Relaxed surfaces of CsHg3Cd3GeAs3Se12 (R3)

Miller indices refer to the conventional cell with roughly a = 15.5 Å, c = 9.4 Å. A slab's termination, or an adsorbate's site, needn't be the most stable one. Unless it was free, the lattice is the bulk crystal's, which may come from another functional.

A (10-11) slab (6 As, 6 Cd, 2 Cs, 2 Ge, 6 Hg and 24 Se atoms), relaxed in r2SCAN+rVV10 with the first 18 atoms held:
46
Lattice="9.5107 0 0 -3.1838 8.962 0 0 0 30.4802" pbc="T T F"
As 4.83 0 12.544
Se 0.735 3.978 12.485
Se 3.523 2.034 12.625
As -1.603 4.556 12.553
Cs 6.326 8.96 12.564
Se 4.304 5.912 14.238
Se 7.459 2.983 14.331
Se 0.314 7.903 14.259
Hg 1.713 5.592 14.386
Cd 4.827 3.362 14.546
Se 7.314 0.024 15.935
Se -2.425 7.084 16.04
As 1.567 2.235 16.364
Hg -1.528 4.654 16.392
Cd 1.553 8.902 16.401
Ge 4.678 6.626 16.624
Se 1.113 4.555 16.83
Se 3.921 2.442 16.881
Se 1.027 4.546 8.185
Se 3.907 2.62 8.309
Se 7.518 0.067 8.491
As 4.711 6.671 8.457
Se -2.461 7.061 8.586
Hg 5.077 0.361 9.023
Cd -1.428 4.785 9.02
Ge 1.67 2.454 9.227
Hg 1.665 5.689 10.614
Cd 4.71 3.514 10.734
Se 0.329 8.011 10.716
Se 7.329 2.984 10.766
Se 4.265 6.124 10.825
Hg 7.826 1.14 18.29
Se 6.674 3.555 18.431
Cd -1.608 7.902 18.411
Se 1.015 7.451 18.529
Se 1.012 1.555 18.614
Cs 3.146 4.466 20.236
As 7.916 4.478 20.328
Se 3.997 8.483 20.306
Se 6.673 6.557 20.372
As 1.634 8.93 20.417
Hg 8.381 1.523 21.839
Cd -1.273 8.066 21.881
Se 6.631 3.432 21.998
Se 1.211 7.363 22.123
Se 1.279 1.473 22.425

A (10-11) slab (6 As, 6 Cd, 2 Cs, 2 Ge, 6 Hg and 24 Se atoms), relaxed in r2SCAN+rVV10 with the first 18 atoms held:
46
Lattice="9.5107 0 0 -3.1838 8.962 0 0 0 30.5381" pbc="T T F"
Se 7.314 0.024 13.657
Se -2.425 7.084 13.763
As 1.567 2.235 14.087
Hg -1.528 4.654 14.115
Cd 1.553 8.902 14.124
Ge 4.678 6.626 14.347
Se 3.921 2.442 14.604
Se 1.113 4.555 14.552
Hg 7.88 1.178 15.935
Cd -1.642 7.917 16.122
Se 6.686 3.557 16.241
Se 1.015 1.562 16.341
Se 0.988 7.468 16.303
As 4.765 0.104 18.02
As -1.497 4.509 18.011
Cs 3.182 4.508 18.032
Se 3.919 8.488 17.952
Se 6.707 6.544 18.092
Se 5.077 5.754 7.793
Hg 2.856 6.609 8.225
Se 0.838 8.018 8.467
Se 7.507 2.549 8.569
Cd 5.052 3.432 8.773
Se 0.879 3.909 10.073
As -1.461 4.274 10.093
As 4.97 0.028 10.416
Se 3.557 1.996 10.356
Cs -3.166 8.934 10.486
Hg 1.65 5.509 11.956
Se 4.27 5.932 11.967
Se 0.333 7.888 12.028
Se 7.476 2.969 12.126
Cd 4.857 3.394 12.269
Hg 8.223 1.229 19.671
Se 1.259 1.561 19.802
Se 6.706 3.46 19.8
Se 1.146 7.487 19.852
Cd -1.487 7.964 19.955
Hg 4.865 0.526 21.45
As 4.89 6.952 21.423
Cd -1.287 4.718 21.519
Se 1.169 4.736 21.988
Se 4.062 2.782 22.085
Se 7.47 0.057 22.227
Ge 1.635 2.353 22.26
Se -2.444 6.971 22.321

A (11-20) slab (6 As, 6 Cd, 2 Cs, 2 Ge, 6 Hg and 24 Se atoms), relaxed in r2SCAN+rVV10 with the first 21 atoms held:
46
Lattice="9.4699 0 0 3.1566 8.9716 0 0 0 32.0514" pbc="T T F"
Se 10.553 5.967 12.471
Se 3.476 1.105 12.564
Se 7.397 3.057 12.561
Se 6.633 6.944 14.16
Cs 0.004 0 14.266
Ge 4.968 0 14.266
As 11.009 4.42 14.275
Se 3.882 5.008 14.338
Se 7.293 2.961 15.96
Se 10.45 6.025 15.983
Se 3.476 0.922 16.075
Hg 7.765 5.594 16.092
Hg 4.609 3.27 16.278
Se 0.726 2.044 17.663
Se 10.553 8.92 17.766
As 4.696 6.754 18.09
Cd 7.91 8.89 18.132
As 7.853 2.283 18.203
Hg 10.922 4.593 18.198
Se 4.137 4.472 18.625
Se 7.039 6.406 18.567
Hg 11.517 6.836 8.204
Se 9.591 5.36 8.334
Se 4.32 7.795 8.258
Se 7.075 6.553 9.881
Se 4.208 4.469 9.951
As 8.025 2.277 10.302
Cd 1.539 4.301 10.26
As 4.704 6.823 10.398
Se 10.611 8.938 10.505
Se 0.805 1.871 10.844
Hg 8.094 8.807 10.811
Cd 7.915 5.61 12.209
Cd 4.783 3.406 12.288
Cd 1.65 1.083 19.889
Cd 11.102 7.977 20.185
Se 4.238 1.396 20.391
Se 9.825 5.608 20.423
Se 4.242 7.513 20.377
Cs 6.463 4.159 21.482
Ge 2.121 4.37 21.494
As 8.122 8.487 21.842
Se 9.944 2.542 21.965
Se 7.119 0.328 22.286
Hg 2.098 1.121 23.16
Se 7.185 8.921 24.055

A (0001) slab (12 As, 12 Cd, 4 Cs, 4 Ge, 12 Hg and 48 Se atoms), relaxed in r2SCAN+rVV10 with the first 33 atoms held:
92
Lattice="15.5393 0 0 7.7696 13.4574 0 0 0 29.4124" pbc="T T F"
Hg 9.782 1.216 12.479
Hg 3.932 4.378 12.479
Hg 9.595 7.863 12.479
Cd 5.908 1.097 12.624
Cd 11.635 4.568 12.624
As 15.548 4.551 12.566
Cd 5.766 7.792 12.624
As 11.707 11.174 12.566
As 19.363 11.19 12.566
Ge 7.77 4.486 12.838
Cs 0 0 14.188
Se 13.837 7.866 14.503
Se 17.348 8.05 14.503
Se 15.433 10.999 14.503
Se 15.611 3.963 14.909
Se 11.166 11.414 14.909
Se 19.841 11.538 14.909
Se 9.463 1.525 15.163
Se 4.359 4.499 15.163
Se 9.487 7.433 15.163
Se 6.065 1.429 15.267
Se 11.27 4.538 15.267
Se 5.975 7.491 15.267
Hg 17.551 5.702 15.635
Hg 11.702 8.864 15.635
Hg 17.365 12.349 15.635
As 3.824 2.218 15.723
As 11.707 2.202 15.723
As 7.779 9.037 15.723
Cd 13.678 5.583 15.78
Cd 19.405 9.054 15.78
Cd 13.535 12.278 15.78
Ge 15.539 8.972 15.995
Se 15.073 1.937 8.312
Se 21.865 12.085 8.312
Se 9.681 12.893 8.312
Se 13.01 5.575 8.377
Se 19.746 8.48 8.377
Se 13.862 12.86 8.377
Se 17.289 6.22 8.63
Se 12.281 8.832 8.63
Se 17.047 11.863 8.63
Hg 16.556 3.876 9.028
Hg 10.618 10.638 9.028
Hg 19.443 12.4 9.028
As 8.019 0.272 9.46
As 3.996 6.377 9.46
As 11.294 6.809 9.46
Cd 4.065 0.099 9.696
Cd 13.421 3.471 9.696
Cd 5.823 9.888 9.696
Ge 0 0 9.883
Cs 15.539 8.972 10.934
Se 6.04 3.37 11.332
Se 9.6 3.546 11.332
Se 7.668 6.541 11.332
Se 17.236 3.037 11.826
Se 12.096 7.022 11.765
Se 18.949 6.965 11.765
Se 9.552 10.469 11.826
Se 15.573 12.928 11.765
Se 19.83 13.408 11.826
Se 3.459 0.088 12.235
Se 13.733 2.952 12.235
Se 6.116 10.417 12.235
Se 15.438 1.942 17.895
Se 21.678 12.398 17.895
Se 9.502 12.574 17.895
Se 11.131 2.399 18.108
Se 4.281 2.619 18.108
Cs 7.77 4.486 18.079
Se 7.897 8.44 18.108
As 7.728 0.433 18.431
Hg 17.336 3.575 18.384
Se 13.806 5.953 18.437
Se 17.318 6.091 18.389
As 4.28 6.548 18.431
As 11.3 6.477 18.431
Se 12.155 8.872 18.389
Se 19.021 8.98 18.437
Hg 9.967 10.113 18.384
Se 13.791 11.982 18.437
Se 17.145 11.952 18.389
Hg 19.314 13.226 18.384
Cd 4.035 0.088 18.557
Cd 13.445 3.45 18.557
Cd 5.828 9.919 18.557
Ge 0 0 19.475
Cs 15.539 8.972 19.87
Se 7.699 1.361 20.448
Se 10.511 5.987 20.448
Se 5.099 6.11 20.448

A (21-31) slab (9 As, 9 Cd, 3 Cs, 3 Ge, 9 Hg and 36 Se atoms), relaxed in r2SCAN+rVV10 with the first 26 atoms held:
69
Lattice="9.5107 0 0 0.0407 15.4893 0 0 0 29.7263" pbc="T T F"
As 4.75 3.778 12.484
Ge 4.719 11.782 12.574
Se 6.707 0.038 12.671
Se 4.199 6.03 13.165
Se 4.344 9.393 13.28
Hg 1.553 5.622 13.547
Hg 1.754 9.541 13.6
Hg 8.024 11.543 14.546
As 7.949 7.703 14.629
Se 1.154 11.98 14.647
Se 0.987 3.34 14.693
As 8.055 15.439 14.705
Cs 3.223 15.459 14.707
Cd 7.92 3.807 14.779
Se 0.776 7.633 15.207
Se 6.727 13.664 15.651
Se 6.682 1.661 15.77
Cd 4.725 5.8 15.771
Cd 4.867 9.692 15.831
Se 7.356 5.98 16.221
Se 7.5 9.475 16.209
Se 3.942 3.439 16.595
Se 3.962 12.023 16.76
As 1.607 11.506 16.965
Ge 1.535 4.021 17.055
Se 3.564 7.766 17.152
Se 0.278 7.865 8.117
Se 7.405 13.913 8.532
Se 7.564 2.335 8.689
Hg 5.529 12.487 9.096
Hg 5.574 1.037 9.311
As 1.539 7.719 9.945
As 1.613 0.025 10.069
Se 4.391 4.028 10.132
Se 4.089 10.795 10.194
Cs 6.529 7.6 10.389
Se 3.954 15.031 10.494
Hg 1.901 3.992 10.645
Cd 1.642 11.501 10.628
Cd 7.867 13.642 11.071
Cd 8.044 2.028 11.189
Se 0.286 5.899 11.199
Se 0.322 9.407 11.364
Se 0.978 13.783 11.638
Se 1.129 1.666 11.786
Se 7.113 11.286 12.124
Se 7.102 4.304 12.339
Se 0.993 13.76 17.617
Se 1.133 1.597 17.778
Hg 8.104 2.082 17.87
Hg 7.883 13.079 17.858
Cs 0.352 7.591 18.906
Hg 4.591 4.076 19.07
As 4.631 0.116 19.405
As 4.629 7.848 19.366
Cd 4.654 11.589 19.361
Se 7.335 3.85 19.648
Se 7.29 11.609 19.819
Se 7.073 0.083 20.006
Cd 1.4 13.586 20.171
Cd 1.452 1.93 20.3
Se 3.297 9.571 20.316
Se 3.523 6.022 20.417
Se 3.957 13.803 20.805
Se 4.001 1.9 20.856
As 7.235 2.218 21.438
Ge 7.284 13.346 21.734
Se 9.393 2.139 22.268
Se 0.071 13.499 22.272

A (10-10) slab (9 As, 9 Cd, 3 Cs, 3 Ge, 9 Hg and 36 Se atoms), relaxed in r2SCAN+rVV10 with the first 23 atoms held:
69
Lattice="9.4699 0 0 0 15.5393 0 0 0 28.8224" pbc="T T F"
Cd 7.91 13.678 12.676
Hg 7.765 2.012 12.795
Se 1.083 13.834 13.008
Se 0.98 1.694 13.104
Se 3.476 7.663 13.606
As 1.54 3.937 13.781
As 1.54 11.593 13.797
Se 3.882 3.397 14.021
Se 3.882 12.071 14.145
Se 7.293 9.487 14.526
Se 7.397 5.975 14.584
Cd 4.754 5.766 14.885
Hg 4.609 9.595 14.956
Se 6.633 13.837 14.959
Se 6.633 1.809 15.143
Se 0.726 7.841 15.542
Hg 7.765 11.702 15.957
Cs 3.161 0 16.065
Ge 8.125 0 16.065
Se 1.083 3.5 16.117
Cd 7.91 3.866 16.147
As 7.853 7.779 16.13
Se 0.98 12.128 16.078
Se 7.677 5.678 8.025
Se 7.573 9.958 7.963
Cd 5.438 5.815 8.977
Hg 5.387 9.789 8.999
Se 0.136 15.321 9.209
As 8.18 11.899 9.326
As 8.136 3.692 9.362
Se 0.903 11.147 9.545
Se 0.894 4.273 9.735
Se 4.141 1.719 9.965
Hg 1.407 1.727 10.126
Se 4.276 13.754 10.059
Cd 1.636 13.575 10.273
Se 3.518 6.082 10.509
Se 3.575 9.578 10.659
Cs 9.309 7.787 10.936
Se 7.039 0.08 11.093
Hg 4.676 3.769 11.469
As 4.646 0.032 11.604
Se 7.287 4.408 11.593
Se 7.423 11.24 11.631
Ge 5.019 7.754 11.676
Cd 4.823 11.762 11.669
Cd 1.645 5.87 17.072
Hg 1.536 9.804 17.134
Se 4.289 6.08 17.508
Se 4.193 9.469 17.628
Se 6.581 15.461 18.21
As 4.856 3.9 18.489
As 4.85 11.681 18.459
Se 7.197 11.115 18.563
Se 7.217 4.37 18.696
Cd 8.128 13.533 18.9
Hg 8.052 1.863 18.979
Se 1.186 13.867 19.215
Se 1.143 1.754 19.259
Se 0.54 6.17 19.561
Se 0.521 9.566 19.757
Cs 6.371 7.779 20.034
Hg 1.959 4.031 20.121
Ge 2.212 7.861 20.053
Cd 2.024 11.641 20.18
Se 4.423 4.41 20.763
Se 4.49 11.291 20.768
Se 3.959 0.105 20.932
As 1.766 0.045 21.055

A (01-12) slab (9 As, 9 Cd, 3 Cs, 3 Ge, 9 Hg and 36 Se atoms), relaxed in r2SCAN+rVV10 with the first 26 atoms held:
69
Lattice="9.5107 0 0 0 15.5393 0 0 0 29.5965" pbc="T T F"
Se 0.314 7.698 12.473
As 7.908 3.946 12.662
As 7.893 11.602 12.657
Se 0.735 3.411 12.891
Se 0.737 12.039 13.001
Se 4.304 5.961 13.447
Se 4.13 9.472 13.386
Hg 1.713 5.758 13.735
Cd 1.553 9.631 13.833
Se 3.502 13.822 13.865
Se 3.523 1.795 13.981
Se 7.085 7.876 14.426
Hg 4.696 11.607 14.785
Cs 9.509 0 14.944
Se 7.342 12.143 14.946
As 4.83 15.53 14.925
Se 7.459 3.468 14.987
Cd 4.827 3.904 14.985
Ge 4.678 7.77 15.16
Hg 7.983 5.944 15.942
Cd 7.868 9.773 16.055
Se 1.113 6.076 16.371
Se 0.988 9.475 16.436
Se 3.498 15.468 16.94
As 1.567 3.833 17.123
As 1.581 11.716 17.128
Se 6.258 12.704 7.406
Se 6.192 1.725 7.517
As 4.132 12.257 8.118
As 4.025 1.975 8.314
Se 0.754 1.663 8.865
Se 1.079 13.639 8.931
Hg 8.072 13.237 9.109
Se 0.124 5.989 9.288
Se 0.16 9.543 9.355
Cd 7.786 1.809 9.477
Se 4.127 3.843 9.891
Se 3.868 0.069 9.964
Hg 1.382 3.923 10.219
As 1.398 7.732 10.283
Se 4.218 11.276 10.266
Cd 1.48 11.481 10.473
Ge 1.365 15.529 10.598
Cs 6.543 7.759 10.802
Cd 4.688 2.009 11.687
Hg 4.881 13.424 11.699
Se 7.462 13.815 11.745
Se 7.299 1.675 12.033
Se 3.933 11.2 17.302
Se 3.923 4.235 17.466
Se 7.275 1.601 17.883
Se 7.403 13.805 17.883
Se 6.693 6.172 18.363
Cd 4.7 1.817 18.491
Se 6.739 9.55 18.465
Hg 4.851 13.484 18.494
Hg 7.82 3.928 18.731
Se 0.666 0.163 19.021
Cd 8.183 11.603 18.989
As 8.521 7.813 19.064
Cs 3.053 7.861 19.125
Se 0.909 4.409 19.397
Se 1.191 11.379 19.465
Ge 7.75 15.482 19.725
Cd 1.924 2.148 20.23
Hg 2.258 14.197 20.234
Se 4.248 1.671 21.017
Se 4.413 13.352 21.045
Se 8.751 7.771 21.262
